Relaxed structures from a DFT study of one HCl molecule in amorphous SiO2 with one OH group to six Si (modelled as Si36O75H6)

They can include metastable forms, forms that only their symmetry keeps from distorting, and reference structures, such as a clean host or a free molecule. Many lattices were held, and may come from another functional. Learned potentials proposed many of the starting structures, and made any amorphous part.

A cell of the film with one added HCl (1 Cl, 7 H, 75 O and 36 Si atoms), relaxed in r2SCAN+rVV10:
119
Lattice="11.6697 0.0801 -0.1627 0.0801 11.7104 -0.3259 -0.1618 -0.3244 12.2447" pbc="T T T"
O 9.518 11.586 -0.389
H 10.764 7.012 -0.213
O 2.015 2.789 -0.053
O 8.052 6.757 -0.079
Si 2.054 4.4 -0.035
Si 1.665 1.244 0.25
O 0.101 0.937 0.337
O 1.484 8.628 0.269
O 9.537 2.415 0.354
Si 5.363 2.522 0.403
H 11.137 4.251 0.423
O 6.957 2.537 0.577
O 4.805 1.018 0.705
Si 10.272 1.026 0.754
O 4.7 3.542 1.448
O 2.436 4.917 1.449
Si 8.269 7.011 1.49
O 2.361 0.752 1.634
Cl 11.437 3.888 1.621
O 4.273 10.559 1.784
Si 3.916 0.422 1.947
O 9.688 6.313 1.886
Si 1.233 8.618 1.877
O 8.423 8.561 1.989
O 0.292 9.89 2.202
Si 3.704 4.469 2.325
O 7.018 6.356 2.294
O 0.511 7.203 2.251
O 10.284 0.915 2.373
O 5.251 8.292 2.665
O 2.639 8.687 2.67
O 4.466 5.793 2.763
Si 10.882 6.779 2.902
Si 4.082 9.379 2.878
H 0.39 10.452 2.985
Si 5.669 6.784 3.079
O 4.315 1.157 3.307
Si 8.968 8.878 3.498
O 3.232 3.596 3.594
O 10.335 8.05 3.752
O 9.179 10.431 3.803
Si 10.649 1.345 3.889
O 11.207 5.581 3.923
O 11.014 2.911 4.079
Si 3.794 2.277 4.336
O 4.182 9.978 4.382
O 0.318 0.416 4.498
O 7.898 8.341 4.568
O 5.905 6.677 4.679
Si 10.661 4.326 4.762
O 9.439 1.071 4.931
Si 8.622 11.464 4.933
O 6.984 0.035 5.023
O 9.056 4.419 5.05
O 2.582 1.698 5.219
O 5.112 2.611 5.191
Si 7.013 7.465 5.558
H 6.274 -0.051 5.673
Si 1.415 0.692 5.679
O 2.166 10.975 5.755
Si 3.694 10.42 5.853
O 11.414 4.419 6.188
Si 8.234 4.809 6.397
O 7.873 6.378 6.374
O 8.905 10.92 6.445
Si 5.436 3.307 6.599
O 6.931 3.903 6.596
O 6.317 8.489 6.571
O 4.57 -0.073 6.713
O 4.313 4.477 6.732
O 0.678 1.401 6.917
O 3.84 9.201 6.908
Si 5.075 8.387 7.593
O 11.154 10.239 7.648
O 9.238 4.625 7.679
Si 10.867 4.566 7.696
O 5.34 2.186 7.771
O 4.645 6.862 7.822
Si 9.821 11.164 7.754
Si 3.958 5.429 7.986
O 1.086 8.052 7.983
Si 4.764 0.729 8.136
O 10.147 1.023 8.091
O 2.364 5.671 8.155
Si -0.081 1.655 8.317
O 11.436 5.909 8.363
O 11.377 3.287 8.515
Si 1.173 6.604 8.701
Si 0.664 9.466 8.666
O 1.966 10.419 8.715
O 3.357 0.858 8.931
O 5.791 -0.117 9.043
O 5.593 8.983 8.985
H 8.223 5.599 9.071
O 4.584 4.589 9.207
O 9.11 10.831 9.155
O 0.8 1.055 9.509
O 7.472 5.906 9.602
Si 2.129 0.156 9.712
Si 5.77 10.361 9.795
O 0.187 9.21 10.205
O 1.32 6.88 10.306
Si 8.422 11.368 10.517
O 7.938 1.238 10.641
O 4.447 10.424 10.696
O 7.101 10.454 10.709
Si 4.563 4.263 10.77
H 0.671 5.404 10.975
O 4.849 2.687 11.128
Si 7.307 5.355 11.104
O 8.064 3.908 11.225
Si 0.447 7.962 11.205
O 2.216 0.074 11.317
O 3.088 4.629 11.271
O 10.668 7.434 11.422
H 4.406 11.125 11.363
O 5.731 5.149 11.465
O 0.511 4.678 11.609
Si 8.03 2.395 11.784

A cell of the film with one added HCl (1 Cl, 7 H, 75 O and 36 Si atoms), relaxed in r2SCAN+rVV10:
119
Lattice="12.0737 -0.1073 0.0112 -0.1102 12.2191 0.2477 0.0128 0.2441 11.6212" pbc="T T T"
O 5.655 4.127 0.224
O 10.544 4.14 0.243
Si 4.085 4.453 0.203
Si 12.003 3.473 0.328
O 5.132 8.59 0.605
O 11.843 1.923 0.704
O 7.684 2.509 0.679
Si 11.215 7.575 0.652
O 2.609 9.269 0.785
Si 7.323 0.948 0.912
Si 7.131 4.011 0.858
O 7.731 8.407 0.925
O 5.72 0.739 0.979
O 10.338 8.801 1.233
O 0.814 4.336 1.472
Si 4.014 9.209 1.58
O 3.464 4.249 1.682
O 3.241 0.675 1.849
H 0.081 5.962 1.83
O 11.792 6.755 1.936
O 10.261 12.152 1.872
Si 4.716 0.037 2.03
Si 11.449 1.058 2.013
Si 8.889 8.766 1.956
O 4.524 10.671 2.04
O 7.957 0.523 2.37
O 7.096 4.468 2.403
O 0.689 0.394 2.507
Si 2.078 4.07 2.494
O 8.537 10.219 2.542
O 3.791 8.279 2.879
Si 9.064 11.697 2.856
Si 2.111 0.985 2.959
O 1.978 2.593 3.117
O 8.908 7.656 3.133
H 0.739 7.824 3.076
O 10.851 2.046 3.155
O 5.261 0.369 3.511
O 1.949 5.161 3.651
O 1.203 8.454 3.659
Si 7.3 3.944 3.917
O 8.818 3.438 4.086
Si 2.736 8.327 4.122
O 6.277 2.731 4.165
O 2.475 0.294 4.356
Si 10.252 2.805 4.443
O 9.645 11.68 4.376
Si 9.482 7.644 4.647
Si 5.687 1.355 4.715
O 11.255 4.008 4.848
O 10.672 6.572 4.777
O 6.984 5.133 4.946
O 10.042 9.122 4.989
O 3.055 9.646 5.001
O 3.017 7.034 5.061
Si 2.258 5.619 5.188
Si 9.566 10.555 5.537
O 6.792 0.589 5.634
O 4.363 1.637 5.606
O 10.095 1.82 5.721
Si 11.347 5.407 5.664
O 8.29 7.296 5.672
O 5.499 10.445 5.661
Si 3.074 0.673 5.805
O 3.205 4.569 5.947
O 0.827 5.808 5.936
O 8.035 10.506 6.037
Si 7.249 6.16 6.161
Si 3.995 10.122 6.202
Si 6.672 11.275 6.385
O 1.911 1.477 6.564
O 5.854 6.851 6.58
H 2.902 4.043 6.698
O 3.438 11.53 6.796
O 10.47 10.881 6.85
O 10.563 5.319 7.076
H 0.341 10.462 7.108
Si 10.172 1.928 7.337
O 4.192 8.941 7.288
O 7.923 5.38 7.421
O 11.727 2.156 7.737
Si 5.315 7.853 7.73
O 1.066 10.547 7.744
O 9.287 3.167 7.866
O 9.567 0.584 8.013
Si 1.204 1.872 7.951
Si 9.324 4.782 7.965
O 6.497 11.246 8.027
O 6.655 8.657 8.206
Si 9.943 11.259 8.367
O 2.023 3.169 8.481
H 5.695 0.541 8.571
O 8.766 10.261 8.847
O 4.587 6.963 8.854
Si 7.164 10.02 8.896
O 1.293 0.623 8.959
Si 0.725 11.285 9.147
Cl 5.038 1.48 9.17
O 2.33 5.673 9.275
O 11.183 11.107 9.376
O 9.565 5.208 9.496
Si 2.089 4.147 9.759
Si 3.36 6.795 9.872
O 2.632 8.205 10.097
O 1.512 10.576 10.34
O 0.666 4.008 10.517
O 6.712 9.998 10.463
O 6.653 7.361 10.596
O 3.298 3.736 10.773
H 7.09 6.583 10.982
Si 9.628 5.448 11.077
Si 1.79 9.179 11.071
O 7.975 0.304 11.346
O 3.856 6.219 11.316
H 7.371 11.753 11.27
O 10.235 6.914 11.358
O 0.375 8.466 11.378
Si 6.555 8.698 11.477
O 8.119 5.287 11.673

A cell of the film with one added HCl (1 Cl, 7 H, 75 O and 36 Si atoms), relaxed in r2SCAN+rVV10:
119
Lattice="12.0737 -0.1073 0.0112 -0.1102 12.2191 0.2477 0.0128 0.2441 11.6212" pbc="T T T"
O 5.64 4.104 0.25
Si 4.073 4.448 0.238
Si 11.991 3.479 0.33
O 10.522 4.131 0.271
O 5.142 8.591 0.634
O 11.847 1.927 0.713
O 7.676 2.5 0.685
Si 11.21 7.564 0.653
O 2.607 9.237 0.763
Si 7.317 0.938 0.906
Si 7.12 4.001 0.875
O 7.745 8.406 0.907
O 5.711 0.724 0.95
O 10.347 8.806 1.222
O 0.812 4.345 1.462
O 10.362 -0.051 1.636
Si 3.999 9.206 1.579
O 3.468 4.296 1.73
O 3.23 0.705 1.825
H 0.075 5.966 1.846
O 11.78 6.756 1.948
Si 8.897 8.768 1.943
Si 4.695 0.047 2.008
Si 11.445 1.069 2.023
O 4.48 10.682 2.033
O 7.935 0.511 2.369
O 7.093 4.453 2.421
O 0.685 0.404 2.52
Si 2.062 4.089 2.498
O 8.539 10.218 2.53
Si 2.109 1.006 2.948
O 3.77 8.291 2.887
Si 9.053 11.698 2.858
O 1.971 2.61 3.119
O 8.92 7.656 3.119
H 0.718 7.832 3.079
O 10.856 2.059 3.166
O 5.24 0.391 3.489
O 1.881 5.182 3.646
O 1.181 8.465 3.661
Si 7.298 3.936 3.937
O 8.809 3.415 4.105
Si 2.713 8.344 4.127
O 6.256 2.738 4.197
O 2.51 0.311 4.335
O 9.621 11.682 4.381
Si 10.252 2.801 4.463
Si 9.478 7.649 4.639
Si 5.703 1.333 4.706
O 10.656 6.567 4.793
O 11.24 4.011 4.879
O 6.99 5.127 4.964
O 10.042 9.126 4.98
O 3.028 9.659 5.009
O 2.998 7.054 5.071
Si 2.239 5.636 5.167
Si 9.542 10.549 5.536
O 6.821 0.571 5.601
O 8.269 7.317 5.649
O 4.395 1.593 5.658
O 10.103 1.803 5.731
Si 11.348 5.414 5.686
O 5.462 10.475 5.657
Si 3.056 0.66 5.806
O 3.16 4.497 5.825
O 0.826 5.831 5.94
O 8.008 10.474 6.02
Si 7.256 6.17 6.165
Si 3.972 10.123 6.212
Si 6.66 11.266 6.39
O 1.902 1.48 6.547
H 3.734 4.66 6.587
O 5.847 6.842 6.578
O 3.386 11.517 6.813
O 10.438 10.882 6.85
H 4.859 2.681 7.099
O 10.587 5.336 7.11
H 0.308 10.365 7.085
Si 10.175 1.927 7.347
O 4.188 8.934 7.285
O 7.955 5.425 7.429
O 11.729 2.158 7.749
Si 5.315 7.85 7.73
O 1.028 10.429 7.728
Si 1.198 1.842 7.949
O 9.288 3.177 7.85
O 9.575 0.587 8.036
Cl 5.356 3.519 7.963
Si 9.337 4.79 7.976
O 6.479 11.238 8.017
O 6.648 8.648 8.213
Si 9.926 11.252 8.373
O 2.037 3.062 8.576
O 4.585 6.939 8.836
O 1.282 0.543 8.892
Si 7.14 10.029 8.893
O 8.743 10.264 8.855
Si 0.707 11.211 9.112
O 2.365 5.609 9.262
O 11.17 11.058 9.369
O 9.556 5.188 9.518
Si 2.086 4.101 9.789
Si 3.365 6.753 9.861
O 2.622 8.156 10.079
O 1.511 10.527 10.311
O 0.635 4.036 10.515
O 6.69 9.994 10.463
O 6.628 7.353 10.605
O 3.251 3.711 10.861
H 7.072 6.579 10.992
Si 9.613 5.438 11.096
Si 1.787 9.136 11.051
O 7.978 0.306 11.338
O 3.868 6.203 11.31
H 7.391 11.744 11.262
O 10.218 6.903 11.373
O 0.374 8.426 11.369
Si 6.551 8.697 11.479
O 8.099 5.281 11.686

A cell of the film with one added HCl (1 Cl, 7 H, 75 O and 36 Si atoms), relaxed in r2SCAN+rVV10:
119
Lattice="12.0737 -0.1073 0.0112 -0.1102 12.2191 0.2477 0.0128 0.2441 11.6212" pbc="T T T"
O 5.663 4.142 0.242
O 10.556 4.133 0.228
Si 4.092 4.451 0.204
Si 12.013 3.465 0.324
O 5.147 8.586 0.62
O 11.846 1.917 0.703
O 7.686 2.506 0.681
Si 11.221 7.565 0.664
O 2.625 9.274 0.777
Si 7.311 0.947 0.896
Si 7.141 4.011 0.865
O 7.746 8.389 0.923
O 5.706 0.738 0.957
O 10.347 8.794 1.243
O 0.814 4.331 1.473
Si 4.023 9.209 1.584
O 3.462 4.237 1.677
O 3.23 0.662 1.837
H 0.08 5.949 1.838
O 11.788 6.74 1.948
O 10.246 12.159 1.868
Si 4.713 0.041 2.025
Si 11.441 1.057 2.012
Si 8.895 8.76 1.959
O 4.532 10.672 2.049
O 7.935 0.511 2.356
O 7.116 4.463 2.41
O 0.677 0.387 2.506
Si 2.078 4.061 2.494
O 8.536 10.215 2.534
Si 9.049 11.698 2.849
Si 2.103 0.974 2.948
O 3.789 8.28 2.881
O 1.975 2.582 3.113
O 8.913 7.658 3.144
H 0.738 7.815 3.085
O 10.847 2.05 3.152
O 5.256 0.394 3.501
O 1.955 5.149 3.653
O 1.203 8.45 3.663
Si 7.296 3.945 3.929
O 8.803 3.411 4.113
Si 2.736 8.325 4.126
O 6.249 2.752 4.183
O 2.473 0.28 4.343
Si 10.253 2.804 4.445
O 9.627 11.692 4.371
Si 5.677 1.363 4.721
Si 9.485 7.658 4.659
O 11.244 4.022 4.832
O 10.682 6.594 4.794
O 6.994 5.148 4.946
O 10.035 9.141 4.995
O 3.053 9.641 5.007
O 3.019 7.028 5.06
Si 2.263 5.612 5.189
Si 9.546 10.572 5.538
O 6.794 0.608 5.634
O 4.35 1.621 5.617
O 10.13 1.819 5.728
Si 11.349 5.411 5.664
O 8.294 7.308 5.684
O 5.474 10.485 5.683
Si 3.052 0.665 5.796
O 0.832 5.796 5.936
O 3.216 4.57 5.953
O 8.015 10.52 6.032
Si 7.251 6.171 6.165
Si 3.978 10.129 6.217
Si 6.66 11.299 6.409
O 1.884 1.486 6.536
O 5.856 6.863 6.582
H 2.907 4.027 6.688
O 10.452 10.908 6.849
O 3.385 11.524 6.808
O 10.566 5.311 7.075
H 0.316 10.427 7.107
Si 10.178 1.932 7.343
O 4.186 8.944 7.296
O 7.925 5.388 7.423
Si 5.315 7.861 7.736
O 11.726 2.147 7.775
O 1.035 10.486 7.752
Si 1.207 1.86 7.945
O 9.281 3.167 7.861
O 9.537 0.598 8.018
Si 9.322 4.785 7.964
O 6.508 11.265 8.042
O 6.649 8.668 8.217
Si 9.93 11.272 8.37
O 2.046 3.142 8.482
H 7.077 1.646 8.67
O 1.328 0.593 8.926
O 4.589 6.961 8.855
Si 7.158 10.036 8.902
O 8.766 10.266 8.857
Cl 6.072 2.342 9.063
Si 0.72 11.265 9.138
O 2.34 5.657 9.269
O 11.178 11.141 9.371
O 9.568 5.208 9.494
Si 2.111 4.13 9.756
Si 3.361 6.787 9.869
O 2.628 8.194 10.094
O 1.5 10.564 10.34
O 0.692 3.988 10.52
O 6.721 9.997 10.475
O 6.651 7.355 10.598
O 3.329 3.726 10.761
H 7.089 6.576 10.98
Si 9.636 5.446 11.076
Si 1.794 9.171 11.073
O 7.965 0.311 11.323
O 3.85 6.215 11.317
H 7.38 11.737 11.273
O 10.244 6.909 11.361
O 0.387 8.453 11.396
Si 6.565 8.692 11.481
O 8.13 5.284 11.677

A cell of the film with one added HCl (1 Cl, 7 H, 75 O and 36 Si atoms), relaxed in r2SCAN+rVV10:
119
Lattice="12.0737 -0.1073 0.0112 -0.1102 12.2191 0.2477 0.0128 0.2441 11.6212" pbc="T T T"
O 5.676 4.13 0.188
O 10.567 4.132 0.205
Si 4.101 4.436 0.175
Si 12.016 3.449 0.307
O 5.16 8.582 0.62
O 11.83 1.905 0.698
O 7.69 2.508 0.678
Si 11.223 7.556 0.715
Si 7.141 4.013 0.85
O 2.662 9.339 0.765
Si 7.324 0.948 0.905
O 7.755 8.378 0.934
O 5.716 0.744 0.964
O 10.347 8.781 1.298
O 0.831 4.312 1.448
O 3.482 4.2 1.649
Si 4.048 9.22 1.587
O 3.237 0.634 1.831
H 0.061 5.919 1.871
O 10.251 12.13 1.867
Si 4.729 0.04 2.034
Si 11.438 1.038 2.005
O 11.759 6.703 1.996
Si 8.884 8.751 1.992
O 4.582 10.667 2.074
O 7.947 0.515 2.364
O 7.069 4.465 2.394
O 0.684 0.377 2.491
Si 2.096 4.044 2.467
O 8.519 10.212 2.554
Si 2.109 0.962 2.938
O 3.787 8.274 2.866
Si 9.053 11.69 2.858
O 1.987 2.57 3.098
H 0.722 7.799 3.107
O 10.836 2.013 3.154
O 8.884 7.656 3.182
O 5.255 0.418 3.509
O 1.983 5.143 3.618
O 1.203 8.456 3.645
Si 7.287 3.958 3.914
O 8.795 3.416 4.05
Si 2.735 8.318 4.112
O 6.241 2.774 4.214
O 2.472 0.278 4.34
Si 10.239 2.812 4.419
O 9.636 11.696 4.377
Si 5.674 1.376 4.737
O 11.247 4.032 4.745
Si 9.484 7.662 4.689
O 10.682 6.601 4.811
O 7.02 5.17 4.931
O 3.005 7.022 5.049
O 10.038 9.149 4.997
O 3.065 9.635 4.99
Si 2.265 5.595 5.162
Si 9.557 10.577 5.547
O 6.789 0.614 5.643
O 4.343 1.619 5.636
Si 11.346 5.387 5.636
O 10.087 1.881 5.737
O 8.305 7.317 5.729
O 5.492 10.485 5.671
Si 3.048 0.654 5.796
O 3.218 4.548 5.923
O 0.832 5.751 5.908
O 8.03 10.536 6.051
Si 7.258 6.169 6.175
Si 3.996 10.122 6.196
Si 6.665 11.305 6.417
O 1.865 1.444 6.548
O 5.855 6.847 6.591
H 2.907 4.05 6.69
O 10.475 10.92 6.85
O 3.387 11.508 6.794
O 10.545 5.194 7.023
H 0.333 10.714 7.057
O 4.19 8.937 7.278
Si 10.142 1.937 7.356
O 7.914 5.363 7.428
Si 5.315 7.855 7.737
O 1 10.564 7.75
O 11.704 2.138 7.765
Si 1.187 1.874 7.941
O 9.25 3.144 7.944
O 9.522 0.585 7.995
Si 9.314 4.761 7.971
H 0.357 8.874 7.975
O 6.49 11.248 8.045
Cl 11.598 7.799 8.248
O 6.646 8.658 8.222
O 2.036 3.166 8.441
Si 9.922 11.272 8.367
O 8.765 10.259 8.848
O 4.575 6.972 8.86
Si 7.159 10.029 8.902
O 1.32 0.637 8.968
Si 0.697 11.318 9.175
O 2.328 5.667 9.268
O 11.161 11.182 9.39
O 9.587 5.255 9.479
Si 2.106 4.133 9.734
Si 3.349 6.791 9.875
O 2.618 8.198 10.116
O 1.473 10.546 10.326
O 0.693 3.954 10.499
O 6.735 9.989 10.479
O 6.659 7.346 10.603
O 3.332 3.722 10.726
H 7.11 6.574 10.982
Si 9.651 5.459 11.068
Si 1.797 9.179 11.102
O 7.972 0.317 11.329
O 3.847 6.206 11.314
H 7.401 11.737 11.274
O 10.257 6.916 11.386
O 0.418 8.461 11.503
Si 6.579 8.685 11.485
O 8.144 5.28 11.671

A cell of the film with one added HCl (1 Cl, 7 H, 75 O and 36 Si atoms), relaxed in r2SCAN+rVV10:
119
Lattice="12.0737 -0.1073 0.0112 -0.1102 12.2191 0.2477 0.0128 0.2441 11.6212" pbc="T T T"
O 5.675 4.137 0.202
Si 4.099 4.45 0.207
Si 0.005 3.603 0.399
O 10.603 4.134 0.364
Si 11.225 7.53 0.604
O 5.112 8.584 0.566
O 0.011 2.054 0.815
O 7.628 2.469 0.755
O 2.589 9.249 0.795
Si 7.13 4.001 0.879
O 5.659 0.707 1.024
Si 7.255 0.921 0.999
O 7.699 8.39 0.951
O 10.327 8.756 1.152
O 0.891 4.401 1.524
O 10.375 0 1.596
Si 4.003 9.169 1.574
O 3.522 4.209 1.698
H 0.133 5.981 1.837
O 3.182 0.591 1.892
O 11.812 6.764 1.915
Si 8.908 8.73 1.926
Si 11.484 1.08 2.046
O 4.52 10.622 2.063
Si 4.555 12.202 2.327
O 7.945 0.451 2.404
O 7.078 4.485 2.416
Si 2.144 4.061 2.534
O 8.609 10.199 2.499
O 0.643 0.368 2.663
Si 9.11 11.677 2.842
O 3.794 8.226 2.867
Si 2.091 0.961 3.025
O 10.825 2.115 3.099
O 2.003 2.576 3.138
O 8.937 7.609 3.091
H 0.767 7.842 3.086
O 5.236 0.332 3.544
O 2.058 5.132 3.709
O 1.231 8.441 3.702
Si 7.3 3.94 3.925
O 6.323 2.678 4.125
O 8.841 3.51 4.088
Si 2.773 8.312 4.14
O 9.722 11.634 4.346
O 2.503 0.294 4.418
Si 10.261 2.832 4.42
Si 9.491 7.592 4.613
Si 5.723 1.323 4.724
O 10.678 6.522 4.769
O 11.294 3.985 4.885
O 10.057 9.069 4.932
O 6.946 5.078 4.997
O 3.121 9.643 4.99
O 3.062 7.039 5.104
Si 2.306 5.624 5.244
Si 9.618 10.501 5.501
O 6.846 0.56 5.614
O 4.425 1.63 5.646
O 10.103 1.769 5.622
O 8.286 7.253 5.624
Si 11.376 5.394 5.685
O 5.562 10.413 5.665
Si 3.134 0.663 5.851
O 0.852 5.824 5.941
O 8.094 10.492 6.017
O 3.227 4.597 6.067
Si 7.262 6.13 6.179
Si 4.058 10.106 6.204
Si 6.73 11.254 6.393
O 1.998 1.472 6.635
O 5.873 6.822 6.606
H 2.868 4.069 6.793
O 10.543 10.763 6.815
O 3.512 11.512 6.812
O 10.608 5.323 7.108
H 0.386 10.485 7.118
Si 10.161 1.869 7.24
O 4.226 8.922 7.291
O 7.97 5.396 7.45
O 11.722 2.088 7.641
O 9.276 3.139 7.696
Si 5.339 7.831 7.748
O 1.111 10.618 7.747
O 9.526 0.488 7.811
Si 1.191 1.871 7.963
Si 9.36 4.733 7.957
O 6.552 11.215 8.022
O 6.683 8.62 8.229
Si 9.965 11.2 8.295
O 1.963 3.197 8.499
O 8.807 10.207 8.834
O 4.606 6.952 8.879
Si 7.198 9.996 8.891
O 1.286 0.654 9.012
Si 0.728 11.313 9.161
O 2.333 5.689 9.286
O 11.183 11.123 9.339
O 9.617 5.04 9.52
Si 2.081 4.168 9.78
Si 3.37 6.801 9.887
O 2.662 8.224 10.094
Cl 10.106 1.814 10.352
O 1.497 10.583 10.357
O 6.753 9.98 10.467
O 0.677 4.056 10.571
O 6.667 7.325 10.616
H 9.121 0.993 10.66
O 3.309 3.742 10.767
H 7.143 6.569 10.997
Si 9.679 5.355 11.093
Si 1.788 9.175 11.063
O 3.845 6.219 11.339
O 10.266 6.844 11.31
O 0.382 8.433 11.33
H 7.289 11.696 11.305
O 7.862 0.27 11.385
Si 6.554 8.676 11.473
O 8.161 5.22 11.682

A cell of the film with one added HCl (1 Cl, 7 H, 75 O and 36 Si atoms), relaxed in r2SCAN+rVV10:
119
Lattice="12.0737 -0.1073 0.0112 -0.1102 12.2191 0.2477 0.0128 0.2441 11.6212" pbc="T T T"
O 10.589 4.324 0.105
Si 11.993 3.605 0.365
O 2.593 9.192 0.444
Si 4.167 4.452 0.468
Si 11.131 7.734 0.546
H 11.477 11.054 0.54
O 7.705 2.482 0.594
O 5.12 8.64 0.608
O 5.706 4.119 0.73
O 5.592 0.846 0.91
Si 7.212 0.962 0.866
O 11.693 2.121 0.873
O 7.699 8.486 0.882
Si 7.283 3.99 0.986
O 10.286 8.971 1.17
Si 3.881 9.277 1.412
O 0.752 4.517 1.509
O 10.274 0.068 1.705
H 0.044 6.145 1.748
O 11.779 6.95 1.815
O 4.267 10.799 1.812
Si 4.556 0.133 1.938
O 3.099 0.843 1.873
O 3.405 4.584 1.883
Si 8.848 8.849 1.916
Si 11.305 1.229 2.153
O 7.797 0.546 2.347
O 7.639 4.356 2.513
O 8.471 10.279 2.533
Si 1.979 4.289 2.575
O 0.548 0.632 2.725
O 3.583 8.432 2.754
Si 8.933 11.773 2.871
Si 2.021 1.186 3.029
H 0.614 8.011 3.04
O 8.914 7.704 3.058
O 1.935 2.798 3.174
O 10.612 2.164 3.28
O 5.164 0.36 3.42
O 1.71 5.358 3.721
O 1.057 8.616 3.666
O 6.288 2.703 3.998
Si 7.368 3.9 4.039
Si 2.612 8.495 4.061
O 2.44 0.492 4.408
O 9.465 11.745 4.401
Si 5.721 1.326 4.589
Si 9.451 7.657 4.588
Si 10.262 2.831 4.701
O 8.754 3.404 4.693
O 10.671 6.615 4.727
O 6.805 5.131 4.905
O 2.98 9.808 4.925
O 11.28 4.064 4.958
O 2.938 7.218 5.015
O 9.964 9.151 4.952
Si 2.181 5.813 5.213
O 6.866 0.57 5.464
Si 9.423 10.562 5.504
O 4.483 1.644 5.59
O 8.258 7.229 5.583
O 5.371 10.57 5.649
Si 11.332 5.507 5.702
Si 3.116 0.808 5.829
O 10.383 1.783 5.931
O 3.21 4.786 5.903
O 0.79 5.971 6.041
O 7.9 10.404 5.993
Si 7.184 6.14 6.114
H 2.926 3.92 6.222
Si 3.879 10.214 6.184
Si 6.614 11.306 6.347
O 2.117 1.799 6.627
O 5.84 6.907 6.568
H 0.255 10.169 6.554
O 10.327 10.955 6.777
O 3.312 11.612 6.819
O 10.498 5.447 7.081
O 4.107 8.985 7.216
O 0.955 10.087 7.213
O 7.869 5.28 7.324
Si 10.4 1.948 7.549
Si 5.254 7.924 7.683
Si 9.292 4.811 7.946
Si 1.339 1.696 8.049
O 11.939 2.252 7.987
O 9.45 3.191 7.971
O 6.474 11.348 7.979
O 6.563 8.758 8.178
O 9.883 0.579 8.257
Si 9.99 11.19 8.359
Si 0.766 10.807 8.653
O 1.151 12.371 8.669
O 4.535 7.032 8.809
O 8.71 10.331 8.844
Si 7.102 10.119 8.859
O 2.266 2.505 9.087
O 11.279 10.633 9.145
O 2.727 5.141 9.24
O 9.428 5.359 9.45
O 1.775 10.061 9.646
Si 3.439 6.485 9.831
Si 2.307 3.791 10.034
O 2.325 7.584 10.161
O 6.647 10.071 10.43
O 6.653 7.435 10.546
O 0.815 3.979 10.639
Si 1.747 8.943 10.796
Si 9.563 5.579 11.025
H 6.973 6.627 10.978
O 3.399 3.556 11.221
O 0.214 8.652 11.198
O 7.847 0.258 11.342
O 4.116 6.074 11.251
O 10.089 7.07 11.329
H 7.246 11.705 11.26
Si 6.52 8.764 11.438
O 8.09 5.306 11.674
Cl 0.551 11.884 11.784

A cell of the film with one added HCl (1 Cl, 7 H, 75 O and 36 Si atoms), relaxed in r2SCAN+rVV10:
119
Lattice="11.9688 -0.2539 -0.1469 -0.2523 11.9555 0.0988 -0.1467 0.0987 11.6706" pbc="T T T"
Si 11.341 1.614 -0.068
O 10.844 9.942 -0.013
O 3.499 0.83 0.095
O 7.787 3.15 0.108
O 5.173 3.307 0.261
Si 0.004 4.682 0.335
Si 8.066 4.754 0.292
O 0.956 1.628 0.353
Si 4.94 9.13 0.364
O 6.632 5.461 0.568
O 4.898 10.745 0.686
Si 5.15 4.833 0.816
O 10.617 1.202 1.307
O 8.806 8.88 1.328
O 9.09 5.096 1.497
O 5.32 8.299 1.682
O 11.624 4.309 1.774
H 6.126 8.427 2.199
H 5.686 0.064 2.312
O 4.773 4.813 2.368
Si 10.2 4.584 2.532
Si 10.881 0.217 2.569
O 5.427 0.947 2.612
O 9.477 11.064 2.639
O 0.079 11.652 2.691
Si 9.075 9.512 2.802
O 2.875 0.237 2.878
O 9.563 3.279 3.263
Si 4.095 1.098 3.523
O 3.76 2.679 3.639
H 10.244 7.737 3.606
O 10.233 8.707 3.591
O 7.663 9.533 3.625
Si 1.38 11.359 3.589
O 10.604 5.638 3.716
Si 4.498 4.115 3.784
O 1.732 9.763 3.797
O 10.808 1.101 3.943
Cl 7.389 6.507 3.951
H 6.891 5.304 4.154
Si 10.209 2.484 4.522
O 5.975 3.923 4.461
O 3.602 5.149 4.623
O 1.064 5.655 4.934
O 4.07 9.795 4.944
O 4.32 0.517 5.037
Si 11.479 5.141 5.014
Si 2.578 9.18 5.079
Si 7.536 10.145 5.135
O 1.09 11.952 5.068
O 11.287 3.522 5.164
O 6.276 11.139 5.249
O 2.699 7.591 5.276
H 6.127 3.595 5.363
H 9.099 -0.024 5.492
Si 2.539 5.99 5.475
O 8.872 10.968 5.521
O 9.128 2.131 5.702
Si 4.723 11.089 5.663
O 7.35 8.926 6.173
O 10.967 5.993 6.287
O 1.885 9.834 6.425
Si 1 11.213 6.492
O 11.451 10.534 6.625
O 7.028 3.052 7.044
O 2.722 5.514 7.024
Si 8.642 2.86 7.089
O 8.469 6.725 7.084
O 9.313 4.293 7.23
O 4.474 10.909 7.25
Si 9.772 5.819 7.366
Si 8.15 8.272 7.402
O 1.791 0.311 7.489
O 1.984 3.006 7.481
O 4.549 3.645 7.567
O 9.581 8.98 7.633
Si 3.041 4.176 7.89
Si 10.519 10.241 7.898
O 5.528 1.203 8.032
O 11.691 1.564 8.041
Si 5.807 2.776 8.091
Si 1.347 1.699 8.193
H 2.271 9.145 8.242
O 9.647 11.549 8.264
O 9.084 2 8.384
Si 5.07 11.624 8.563
O 7.268 8.4 8.748
Si 10.323 1.028 8.753
O 10.363 6.175 8.822
O 6.463 10.907 8.964
O 2.649 9.224 9.129
O 11.511 9.956 9.137
O 2.928 4.465 9.474
O 6.223 3.181 9.591
O 1.929 1.653 9.689
Si 6.937 9.595 9.787
O 4.128 11.584 9.876
O 2.109 6.824 10.127
O 10.587 0.891 10.345
Si 9.933 6.333 10.367
Si 2.239 8.399 10.448
O 8.61 5.426 10.618
O 8.255 10.046 10.615
Si 2.587 5.422 10.732
O 9.591 7.846 10.76
O 5.827 9.031 10.801
Si 0.02 10.189 10.822
Si 1.873 0.92 11.125
Si 6.242 2.695 11.144
O 0.794 8.806 11.069
O 1.071 11.371 11.092
O 11.036 3.271 11.19
Si 4.685 0.147 11.291
O 6.002 1.104 11.257
O 11.182 5.875 11.273
Si 9.299 9.225 11.533
O 3.89 5.714 11.635
O 3.342 8.721 11.576
O 1.435 4.756 11.672
